Relaxed structures: P42/mnm IrO2(100) on Cc Ga2Se3(010)

6 cells of IrO2(100) on 2 of Ga2Se3(010), with [01-2] along [101]; the film is strained by +0.5% and −1.0% in the plane and +0.6% along its normal. The learned potential PET-MAD placed the film on the substrate, for up to three pairs of terminations. DFT then relaxed up to 6 Å on each side of the interface, with the rest of the substrate held and the rest of the film rigid, and the same atoms of each slab alone.

The interface (32 Ga, 36 Ir, 72 O and 48 Se atoms), relaxed in r2SCAN+rVV10:
188
Lattice="4.5158 6.3271 0 -8.7997 6.3271 0 0 0 50.4" pbc="T T F"
Se -4.457 5.337 7.25
Se 2.2 5.337 7.25
Se 0.116 2.292 7.402
Se -2.026 8.619 7.402
Ga -2.509 6.401 7.857
Ga 4.149 6.401 7.857
Se -5.508 8.562 9.235
Se 1.149 8.563 9.235
Ga -1.055 2.98 9.338
Ga -5.377 6.078 9.318
Ga 1.281 6.078 9.318
Ga -3.197 9.307 9.338
Se -1.085 5.409 9.523
Se -3.227 11.736 9.523
Ga -4.388 3.164 11.261
Se -4.313 5.493 11.334
Se 2.345 5.493 11.334
Ga -6.529 9.491 11.261
Se 0.042 2.112 11.352
Se -2.1 8.439 11.352
Se -7.608 5.497 13.215
Se -0.95 5.497 13.215
Se -5.435 8.437 13.195
Se 1.223 8.437 13.195
Ga -1.078 3.166 13.259
Ga -3.22 9.493 13.259
Se -4.448 5.426 15.077
Se 2.21 5.426 15.077
Ga -2.104 6.135 15.152
Ga -6.504 9.298 15.224
Ga 0.154 9.298 15.224
Ga -4.246 12.462 15.152
Se -0.048 2.263 15.3
Se -2.19 8.59 15.3
Ga -5.478 6.329 17.117
Ga 1.18 6.329 17.117
Se -3.208 2.333 17.161
Se -1.035 5.274 17.181
Se -5.35 8.66 17.161
Se -3.177 11.601 17.181
Se 0.121 2.333 19.048
Se -4.364 5.274 19.028
Se 2.294 5.274 19.028
Se -2.021 8.66 19.048
Ga -2.149 6.329 19.092
Ga 4.509 6.329 19.092
Se -5.519 8.59 20.91
Se 1.139 8.59 20.91
Ga -1.033 2.971 20.985
Ga -3.175 9.298 20.985
Se -1.119 5.426 21.132
Ga -5.433 6.135 21.057
Ga 1.225 6.135 21.057
Se -3.261 11.754 21.132
Ga 2.251 3.166 22.95
Ga 0.109 9.493 22.95
Se 0.036 2.11 23.014
Se -4.279 5.497 22.994
Se 2.379 5.497 22.994
Se -2.106 8.437 23.014
Ga -1.044 3.209 24.934
Se -7.395 5.457 24.912
Se -1.081 5.525 24.905
Se 1.247 8.443 24.88
Se -5.501 8.508 24.926
Ga -3.27 9.473 24.889
Se 2.208 5.573 26.459
Ga -0.025 9.447 26.701
Ga -4.271 12.464 26.663
Se -4.366 5.488 26.85
Se -2.208 8.551 26.872
Se -0.007 2.239 26.975
Ga -6.472 9.492 27.041
Ga -1.934 6.059 27.067
Ga 1.491 6.688 28.533
Se -4.846 8.38 28.495
Se -0.235 5.102 28.636
Ga -6.077 6.221 28.657
Se -3.742 11.41 28.736
Se 0.637 8.829 28.908
O 2.653 6.937 29.94
O 2.435 3.866 30.112
O -1.985 6.99 30.118
O -1.762 10.135 30.086
O -1.979 3.799 30.162
O -6.591 7 30.321
Ir 3.517 5.358 30.784
Ir -0.97 8.531 30.818
Ir -5.487 8.572 30.84
Ir -1.124 2.251 30.941
Ir -1.088 5.392 30.856
Ir -5.481 5.344 30.988
O -0.077 6.942 31.628
O -4.449 10.101 31.615
O -0.175 0.655 31.655
O -4.507 3.788 31.652
O -0.173 3.807 31.707
O -4.554 6.96 31.68
O 2.108 5.387 32.281
O -2.292 8.544 32.331
O -2.383 2.215 32.368
O -6.808 5.401 32.379
O -2.341 5.403 32.408
O -6.728 8.571 32.404
Ir 1.156 3.823 33.118
Ir -7.708 6.998 33.124
Ir -3.251 6.984 33.124
Ir 1.197 6.958 33.098
Ir -3.216 10.129 33.111
Ir -3.275 3.821 33.155
O 0.29 5.41 33.948
O -4.118 8.57 33.95
O -4.092 11.729 33.941
O 0.239 2.254 33.966
O -4.164 5.405 33.961
O 0.328 8.554 33.952
O 2.486 3.832 34.547
O 2.523 6.986 34.544
O -1.884 10.15 34.546
O -1.953 3.829 34.58
O -6.365 6.989 34.559
O -1.918 6.99 34.556
Ir -1.096 2.238 35.385
Ir -5.502 5.399 35.381
Ir -1.053 5.404 35.382
Ir 3.38 5.4 35.378
Ir -5.459 8.565 35.378
Ir -1.017 8.562 35.376
O -0.24 0.65 36.213
O -4.64 3.813 36.213
O -0.202 3.813 36.213
O -4.602 6.977 36.213
O -0.163 6.977 36.213
O -4.563 10.14 36.213
O -2.442 2.232 36.795
O -6.842 5.396 36.795
O -2.403 5.396 36.795
O 2.035 5.396 36.795
O -6.803 8.559 36.795
O -2.364 8.559 36.795
Ir -3.299 3.825 37.63
Ir 1.14 3.825 37.63
Ir -7.699 6.988 37.63
Ir -3.26 6.988 37.63
Ir 1.178 6.988 37.63
Ir -3.221 10.152 37.63
O 0.25 2.248 38.482
O -4.149 5.412 38.482
O 0.289 5.412 38.482
O -4.111 8.575 38.482
O 0.328 8.575 38.482
O -4.072 11.739 38.482
O -1.949 3.831 39.044
O 2.49 3.831 39.044
O -6.349 6.995 39.044
O -1.91 6.995 39.044
O 2.528 6.995 39.044
O -1.872 10.158 39.044
Ir -1.093 2.244 39.897
Ir -5.493 5.407 39.897
Ir -1.054 5.408 39.897
Ir 3.384 5.408 39.897
Ir -5.454 8.571 39.897
Ir -1.016 8.571 39.897
O -0.224 0.655 40.735
O -4.624 3.819 40.735
O -0.185 3.819 40.735
O -4.585 6.983 40.735
O -0.146 6.983 40.735
O -4.546 10.146 40.735
O -2.426 2.24 41.308
O -6.825 5.404 41.308
O -2.387 5.404 41.308
O 2.052 5.404 41.308
O -6.787 8.567 41.308
O -2.348 8.567 41.308
Ir -3.332 3.831 42.148
Ir 1.107 3.831 42.148
Ir -7.732 6.995 42.148
Ir -3.293 6.995 42.148
Ir 1.145 6.995 42.148
Ir -3.255 10.158 42.148
O 0.538 2.253 43.141
O -3.862 5.417 43.141
O 0.577 5.417 43.141
O -3.823 8.58 43.141
O 0.616 8.58 43.141
O -3.784 11.744 43.141

The strained slab of P42/mnm IrO2(100) alone (36 Ir and 72 O atoms), relaxed in r2SCAN+rVV10:
108
Lattice="4.5158 6.3271 0 -8.7997 6.3271 0 0 0 26.88" pbc="T T F"
O -1.791 3.835 6.894
O 2.647 3.835 6.894
O -6.191 6.999 6.894
O -1.753 6.999 6.894
O 2.686 6.999 6.894
O -1.714 10.162 6.894
Ir -1.123 2.248 7.808
Ir -5.522 5.412 7.808
Ir -1.084 5.412 7.808
Ir 3.355 5.412 7.808
Ir -5.484 8.575 7.808
Ir -1.045 8.575 7.808
O -0.198 0.657 8.616
O -4.598 3.82 8.616
O -0.159 3.82 8.616
O -4.559 6.984 8.616
O -0.12 6.984 8.616
O -4.52 10.147 8.616
O -2.384 2.234 9.266
O -6.783 5.398 9.266
O -2.345 5.398 9.266
O 2.094 5.398 9.266
O -6.745 8.562 9.266
O -2.306 8.562 9.266
Ir -3.292 3.823 10.054
Ir 1.146 3.824 10.054
Ir -7.692 6.987 10.054
Ir -3.254 6.987 10.054
Ir 1.185 6.987 10.054
Ir -3.215 10.151 10.054
O 0.251 2.246 10.896
O -4.149 5.41 10.896
O 0.29 5.41 10.896
O -4.11 8.574 10.896
O 0.328 8.574 10.896
O -4.072 11.737 10.896
O -1.943 3.828 11.48
O 2.496 3.828 11.48
O -6.343 6.992 11.481
O -1.904 6.992 11.48
O 2.534 6.992 11.48
O -1.865 10.155 11.48
Ir -1.091 2.24 12.318
Ir -5.49 5.403 12.318
Ir -1.052 5.403 12.318
Ir 3.387 5.403 12.318
Ir -5.452 8.567 12.318
Ir -1.013 8.567 12.318
O -0.235 0.651 13.151
O -4.635 3.815 13.151
O -0.197 3.815 13.151
O -4.596 6.978 13.151
O -0.158 6.978 13.151
O -4.558 10.142 13.151
O -2.437 2.234 13.733
O -6.836 5.397 13.733
O -2.398 5.398 13.733
O 2.041 5.398 13.733
O -6.798 8.561 13.733
O -2.359 8.561 13.733
Ir -3.293 3.826 14.568
Ir 1.145 3.826 14.568
Ir -7.693 6.99 14.568
Ir -3.255 6.99 14.568
Ir 1.184 6.99 14.568
Ir -3.216 10.153 14.568
O 0.256 2.25 15.419
O -4.144 5.413 15.419
O 0.294 5.413 15.419
O -4.106 8.577 15.419
O 0.333 8.577 15.419
O -4.067 11.74 15.419
O -1.944 3.833 15.982
O 2.495 3.833 15.982
O -6.344 6.996 15.982
O -1.905 6.996 15.982
O 2.533 6.996 15.982
O -1.866 10.16 15.982
Ir -1.088 2.245 16.835
Ir -5.488 5.409 16.835
Ir -1.049 5.409 16.835
Ir 3.389 5.409 16.835
Ir -5.449 8.572 16.835
Ir -1.01 8.573 16.835
O -0.218 0.657 17.672
O -4.618 3.821 17.672
O -0.18 3.821 17.672
O -4.58 6.984 17.672
O -0.141 6.984 17.672
O -4.541 10.148 17.672
O -2.42 2.242 18.246
O -6.82 5.405 18.246
O -2.382 5.405 18.246
O 2.057 5.405 18.246
O -6.782 8.569 18.246
O -2.343 8.569 18.246
Ir -3.327 3.833 19.085
Ir 1.112 3.833 19.085
Ir -7.727 6.996 19.085
Ir -3.288 6.996 19.085
Ir 1.15 6.996 19.085
Ir -3.249 10.16 19.085
O 0.544 2.255 20.078
O -3.856 5.418 20.078
O 0.582 5.418 20.078
O -3.818 8.582 20.078
O 0.621 8.582 20.078
O -3.779 11.745 20.078
